Relaxed crystal structures

W2CuAl5 (P-4m2), relaxed in r2SCAN:
{"group": "P-4m2", "cell": {"a": 3.698, "c": 8.421}, "sites": [["Cu", "1a", 0, 0, 0], ["Al", "1b", 0.5, 0.5, 0], ["Al", "1c", 0.5, 0.5, 0.5], ["Al", "1d", 0, 0, 0.5], ["W", "2g", 0, 0.5, 0.2588], ["Al", "2g", 0, 0.5, 0.7723]]}

ReCuAl2 (I-4m2), relaxed in r2SCAN:
{"group": "I-4m2", "cell": {"a": 3.583, "c": 8.412}, "sites": [["Re", "2a", 0, 0, 0], ["Al", "2b", 0, 0, 0.5], ["Cu", "2c", 0, 0.5, 0.25], ["Al", "2d", 0, 0.5, 0.75]]}

TaWCuAl5 (Pmm2), relaxed in r2SCAN:
{"group": "Pmm2", "cell": {"a": 3.698, "b": 3.764, "c": 8.543}, "sites": [["Cu", "1a", 0, 0, 0], ["Al", "1d", 0.5, 0.5, 0.0003], ["Al", "1d", 0.5, 0.5, 0.4924], ["Al", "1a", 0, 0, 0.4909], ["W", "1b", 0, 0.5, 0.2534], ["Ta", "1c", 0.5, 0, 0.7415], ["Al", "1b", 0, 0.5, 0.7697], ["Al", "1c", 0.5, 0, 0.2227]]}

W2CuAl4Si (P-4m2), relaxed in r2SCAN:
{"group": "P-4m2", "cell": {"a": 3.684, "c": 8.327}, "sites": [["Cu", "1a", 0, 0, 0], ["Al", "1b", 0.5, 0.5, 0], ["Si", "1c", 0.5, 0.5, 0.5], ["Al", "1d", 0, 0, 0.5], ["W", "2g", 0, 0.5, 0.2667], ["Al", "2g", 0, 0.5, 0.7739]]}

W2CuGa2Al3 (P-4m2), relaxed in revTPSS:
{"group": "P-4m2", "cell": {"a": 3.673, "c": 8.438}, "sites": [["Cu", "1a", 0, 0, 0], ["Al", "1b", 0.5, 0.5, 0], ["Ga", "1c", 0.5, 0.5, 0.5], ["Ga", "1d", 0, 0, 0.5], ["W", "2g", 0, 0.5, 0.2578], ["Al", "2g", 0, 0.5, 0.7759]]}

W2CuGa4Al (P-4m2), relaxed in revTPSS:
{"group": "P-4m2", "cell": {"a": 3.653, "c": 8.545}, "sites": [["Cu", "1a", 0, 0, 0], ["Al", "1b", 0.5, 0.5, 0], ["Ga", "1c", 0.5, 0.5, 0.5], ["Ga", "1d", 0, 0, 0.5], ["W", "2g", 0, 0.5, 0.26], ["Ga", "2g", 0, 0.5, 0.7804]]}

W4Cu2Ga7Al2Ge (P-42m), relaxed in r2SCAN:
{"group": "P-42m", "cell": {"a": 5.199, "c": 8.564}, "sites": [["Al", "1a", 0, 0, 0], ["Al", "1d", 0.5, 0.5, 0], ["Cu", "2e", 0.5, 0, 0], ["Ge", "1c", 0, 0, 0.5], ["Ga", "1b", 0.5, 0.5, 0.5], ["Ga", "2f", 0.5, 0, 0.5], ["W", "4n", 0.2451, 0.2451, 0.2633], ["Ga", "4n", 0.2541, 0.2541, 0.785]]}

W2CuAl4Si (Pmm2), relaxed in r2SCAN:
{"group": "Pmm2", "cell": {"a": 3.671, "b": 3.674, "c": 8.393}, "sites": [["Cu", "1a", 0, 0, 0], ["Al", "1d", 0.5, 0.5, 0.0005], ["Al", "1d", 0.5, 0.5, 0.5025], ["Al", "1a", 0, 0, 0.5029], ["W", "1b", 0, 0.5, 0.2612], ["W", "1c", 0.5, 0, 0.7446], ["Si", "1b", 0, 0.5, 0.7754], ["Al", "1c", 0.5, 0, 0.2309]]}

W2CuAl4Si (P-4m2), relaxed in r2SCAN:
{"group": "P-4m2", "cell": {"a": 3.717, "c": 8.166}, "sites": [["Cu", "1a", 0, 0, 0], ["Si", "1b", 0.5, 0.5, 0], ["Al", "1c", 0.5, 0.5, 0.5], ["Al", "1d", 0, 0, 0.5], ["W", "2g", 0, 0.5, 0.2499], ["Al", "2g", 0, 0.5, 0.7682]]}

W5Cu2Al13 (I4/m), relaxed in r2SCAN:
{"group": "I4/m", "cell": {"a": 8.317, "c": 8.357}, "sites": [["W", "2a", 0, 0, 0], ["W", "8h", 0.3908, 0.787, 0], ["Al", "2b", 0, 0, 0.5], ["Al", "8h", 0.3136, 0.0918, 0], ["Cu", "4d", 0, 0.5, 0.25], ["Al", "16i", 0.2086, 0.9049, 0.2488]]}

Mo2CuAl5 (P-4m2), relaxed in revTPSS:
{"group": "P-4m2", "cell": {"a": 3.679, "c": 8.466}, "sites": [["Cu", "1a", 0, 0, 0], ["Al", "1b", 0.5, 0.5, 0], ["Al", "1c", 0.5, 0.5, 0.5], ["Al", "1d", 0, 0, 0.5], ["Mo", "2g", 0, 0.5, 0.2588], ["Al", "2g", 0, 0.5, 0.7717]]}

Mo2CuGa2Al3 (P-4m2), relaxed in r2SCAN:
{"group": "P-4m2", "cell": {"a": 3.667, "c": 8.544}, "sites": [["Cu", "1a", 0, 0, 0], ["Al", "1b", 0.5, 0.5, 0], ["Ga", "1c", 0.5, 0.5, 0.5], ["Ga", "1d", 0, 0, 0.5], ["Mo", "2g", 0, 0.5, 0.2594], ["Al", "2g", 0, 0.5, 0.7776]]}

Mo2CuGa2Al3 (P-4m2), relaxed in revTPSS:
{"group": "P-4m2", "cell": {"a": 3.66, "c": 8.502}, "sites": [["Cu", "1a", 0, 0, 0], ["Al", "1b", 0.5, 0.5, 0], ["Ga", "1c", 0.5, 0.5, 0.5], ["Ga", "1d", 0, 0, 0.5], ["Mo", "2g", 0, 0.5, 0.2589], ["Al", "2g", 0, 0.5, 0.7751]]}

W2CuGaAl4 (P-4m2), relaxed in r2SCAN:
{"group": "P-4m2", "cell": {"a": 3.684, "c": 8.466}, "sites": [["Cu", "1a", 0, 0, 0], ["Al", "1b", 0.5, 0.5, 0], ["Ga", "1c", 0.5, 0.5, 0.5], ["Al", "1d", 0, 0, 0.5], ["W", "2g", 0, 0.5, 0.2587], ["Al", "2g", 0, 0.5, 0.7759]]}

W2CuGaAl4 (P42/mcm), relaxed in r2SCAN:
{"group": "P4_2/mcm", "cell": {"a": 5.228, "c": 8.388}, "sites": [["Cu", "2b", 0, 0, 0.25], ["Ga", "2d", 0.5, 0.5, 0.25], ["Al", "4e", 0, 0.5, 0.25], ["W", "4i", 0.2633, 0.2633, 0], ["Al", "4j", 0.2323, 0.2323, 0.5]]}

W2CuGaAl4 (Pmm2), relaxed in r2SCAN:
{"group": "Pmm2", "cell": {"a": 3.682, "b": 3.7, "c": 8.469}, "sites": [["Cu", "1a", 0, 0, 0], ["Al", "1d", 0.5, 0.5, -0.0029], ["Al", "1d", 0.5, 0.5, 0.4946], ["Al", "1a", 0, 0, 0.4946], ["W", "1b", 0, 0.5, 0.2555], ["W", "1c", 0.5, 0, 0.736], ["Ga", "1b", 0, 0.5, 0.7711], ["Al", "1c", 0.5, 0, 0.2236]]}

W2CuGaAl4 (P2221), relaxed in r2SCAN:
{"group": "P222_1", "cell": {"a": 5.223, "b": 8.463, "c": 5.222}, "sites": [["Cu", "2a", 0.255, 0, 0], ["Al", "2a", 0.751, 0, 0], ["Al", "2b", 0.25, 0.5, 0], ["Al", "2b", 0.7499, 0.5, 0], ["Ga", "2c", 0, 0.7748, 0.25], ["Al", "2d", 0.5, 0.2277, 0.25], ["W", "2c", 0, 0.2593, 0.25], ["W", "2d", 0.5, 0.7401, 0.25]]}
